Relaxed structures from a DFT study of a free-standing (010) film of 6 cation layers cut from antipolar orthorhombic (Pbca) ZrO2; indexed on a 10.1 × 5.3 × 5.1 Å cell, at +1.5% biaxial strain, bare

They can include metastable forms, forms that only their symmetry keeps from distorting, and reference structures, such as a clean host or a free molecule. Many lattices were held, and may come from another functional. Learned potentials proposed many of the starting structures, and made any amorphous part.

A bulk crystal (ZrO2), relaxed in r2SCAN+rVV10 with the lattice of the film's plane held:
{"group": "Pbca", "cell": {"a": 5.162, "b": 10.219, "c": 5.208}, "sites": [["O", "8c", 0.0019, 0.0211, 0.2397], ["O", "8c", 0.1212, 0.7117, 0.872], ["Zr", "8c", 0.248, 0.116, 0.5335]]}

A film (48 O and 24 Zr atoms), relaxed in r2SCAN+rVV10:
72
Lattice="5.1616 0 0 0 10.2195 0 0 0 29.1" pbc="T T F"
O 2.479 4.96 7.011
O 0.1 10.069 7.011
O 2.447 2.193 7.082
O 0.133 7.302 7.082
Zr 1.231 1.038 8.075
Zr 1.349 6.148 8.076
Zr 3.322 3.574 8.179
Zr 4.419 8.684 8.179
O 4.807 2.192 8.749
O 2.934 7.302 8.75
O 5.037 4.926 9.146
O 2.704 10.036 9.145
O 2.448 4.933 9.571
O 0.132 10.044 9.571
O 2.248 2.404 9.743
O 0.332 7.514 9.743
Zr 3.899 1.147 10.401
Zr 3.842 6.256 10.402
Zr 1.2 3.906 10.851
Zr 1.379 9.016 10.851
O 4.549 2.92 11.338
O 3.192 8.03 11.338
O 2.601 0.236 11.944
O 5.141 5.345 11.945
O 0.02 0.2 11.963
O 2.56 5.31 11.962
O 1.946 2.904 12.525
O 0.634 8.013 12.525
Zr 3.845 3.919 13.062
Zr 3.896 9.029 13.062
Zr 1.268 1.172 13.423
Zr 1.312 6.281 13.424
O 4.529 2.163 13.934
O 3.213 7.272 13.934
O 0.011 4.874 14.457
O 2.569 9.983 14.456
O 2.592 4.874 14.643
O 5.149 9.983 14.643
O 1.948 2.162 15.166
O 0.632 7.272 15.166
Zr 3.849 1.171 15.677
Zr 3.892 6.281 15.676
Zr 1.264 3.919 16.037
Zr 1.315 9.029 16.038
O 4.527 2.904 16.575
O 3.214 8.013 16.575
O 2.6 0.2 17.137
O 5.141 5.31 17.138
O 0.02 0.236 17.156
O 2.56 5.345 17.155
O 1.968 2.92 17.762
O 0.611 8.029 17.762
Zr 3.781 3.906 18.249
Zr 3.96 9.016 18.249
Zr 1.318 1.147 18.699
Zr 1.261 6.256 18.698
O 4.828 2.404 19.357
O 2.912 7.514 19.357
O 5.028 4.933 19.529
O 2.712 10.043 19.529
O 2.456 4.926 19.954
O 0.123 10.035 19.955
O 0.353 7.302 20.35
O 2.226 2.192 20.351
Zr 0.741 3.574 20.921
Zr 1.838 8.683 20.921
Zr 3.811 1.038 21.025
Zr 3.929 6.148 21.025
O 5.028 2.192 22.018
O 2.712 7.301 22.018
O 5.059 4.959 22.089
O 2.681 10.068 22.088

A film (48 O and 24 Zr atoms), relaxed in r2SCAN+rVV10:
72
Lattice="5.1616 0 0 0 10.2195 0 0 0 29.1" pbc="T T F"
O 5.015 5.057 7.006
O 2.738 10.167 7.005
O 2.358 2.82 7.23
O 0.233 7.93 7.23
Zr 3.878 3.841 8.037
Zr 3.875 8.951 8.036
Zr 1.655 1.243 8.168
Zr 0.937 6.353 8.169
O 4.889 2.199 8.639
O 2.865 7.309 8.639
O 2.472 4.946 9.267
O 0.12 10.055 9.268
O 5.062 4.949 9.505
O 2.692 10.059 9.505
O 2.276 2.306 9.893
O 0.318 7.415 9.894
Zr 4.023 1.174 10.453
Zr 3.731 6.284 10.453
Zr 1.274 3.926 10.793
Zr 1.319 9.036 10.793
O 4.635 2.931 11.334
O 3.121 8.041 11.334
O 0.087 0.2 11.86
O 2.507 5.31 11.86
O 2.674 0.254 12.049
O 5.081 5.363 12.05
O 1.988 2.94 12.557
O 0.606 8.05 12.557
Zr 3.866 3.915 13.08
Zr 3.89 9.025 13.08
Zr 1.335 1.192 13.432
Zr 1.26 6.301 13.432
O 4.57 2.175 13.925
O 3.188 7.284 13.925
O 0.003 4.874 14.516
O 2.592 9.984 14.515
O 2.583 4.898 14.614
O 0.012 10.007 14.614
O 1.989 2.177 15.169
O 0.608 7.287 15.169
Zr 3.878 1.172 15.681
Zr 3.881 6.281 15.68
Zr 1.269 3.93 16.038
Zr 1.329 9.039 16.038
O 4.546 2.907 16.582
O 3.214 8.017 16.582
O 0.041 0.234 17.146
O 2.558 5.343 17.146
O 2.623 0.213 17.153
O 5.138 5.323 17.154
O 1.978 2.925 17.768
O 0.621 8.035 17.769
Zr 3.791 3.909 18.256
Zr 3.97 9.018 18.255
Zr 1.337 1.152 18.704
Zr 1.264 6.262 18.704
O 4.84 2.406 19.361
O 2.923 7.516 19.361
O 5.039 4.933 19.539
O 2.724 10.043 19.539
O 2.467 4.929 19.954
O 0.135 10.039 19.955
O 2.239 2.194 20.356
O 0.362 7.304 20.356
Zr 0.752 3.577 20.927
Zr 1.849 8.687 20.926
Zr 3.825 1.039 21.03
Zr 3.938 6.149 21.029
O 5.042 2.193 22.023
O 2.722 7.303 22.023
O 5.068 4.96 22.095
O 2.694 10.071 22.094
